Ti7InN2 (Fm-3m)

Ti7InN2 was built from Ti7GaN2 (Fm-3m; itself a constructed crystal) by replacing Ga by In.

How was it computed?
Structure relaxed by r2SCAN in our DFT code. Also run on that structure: the hybrid HSE06 (our DFT code). Relaxed separately: PBEsol (our DFT code) and the machine-learned potential SevenNet-0.

Computing times, on virtual CPUs of a shared Intel Xeon server
Method | k-points | One run
r2SCAN (our DFT code) | 7×7×7 | 43 s on 1 CPU
r2SCAN (VASP) | 7×7×7 | not given
PBEsol (our DFT code) | 7×7×7 | 28 s on 1 CPU
r2SCAN+SOC (our DFT code) | 7×7×7 | 2.2 min on 4 CPUs
MS1 (VASP) | 7×7×7 | not given
HSE06 (our DFT code) | 7×7×7 | 75 s on 8 CPUs
HSE12s (our DFT code) | 7×7×7 | 81 s on 8 CPUs
SevenNet-0 | n/a | under 1 s on 1 CPU
One run is the wall time to compute the 10-atom cell from scratch, at fixed geometry with those k-points, plus any analysis of its bands, orbitals and charges, which differs between methods.

HSE06 tends to make a metal's bands too wide and its moments too large, so a GGA is often nearer to measurement. The density of states is a broadened average over interpolated bands, and can be 20% or more from the value at the Fermi level itself.

Where are the atoms?
The crystal is cubic (Fm-3m). Its primitive cell in POSCAR format:
Ti7InN2
1.0
0 4.1722 4.1722
4.1722 0 4.1722
4.1722 4.1722 0
N Ti In
2 7 1
Direct
0.25 0.25 0.25
0.75 0.75 0.75
0 0 0
0.5 0 0
0.5 0 0.5
0 0.5 0.5
0 0.5 0
0.5 0.5 0
0 0 0.5
0.5 0.5 0.5

What does the calculation predict?
Property | r2SCAN | HSE06 | PBEsol | SevenNet-0
Formation energy (eV/atom) | −0.917 | n/a | −0.915 | −0.853
Volume per atom (Å³) | 14.53 | n/a | 14.19 | 14.77
Bulk modulus (GPa) | n/a | n/a | 172 | 141
Density of states at E_F (states/eV per atom) | 1.04 | 0.89 | 1.04 | n/a
Shear modulus (GPa) | n/a | n/a | 75 | 52
Debye temperature from elasticity (K) | n/a | n/a | 504 | 423
Highest phonon at Γ (cm⁻¹) | n/a | n/a | 616 | 456

It has no band gap in r2SCAN, and the states at the Fermi level are mainly Ti d. It has none in HSE06 or HSE12s either.

What is known of its stability?
At 0 K, PBEsol finds an imaginary vibration in a supercell of 80 atoms, which may only come from too few k-points.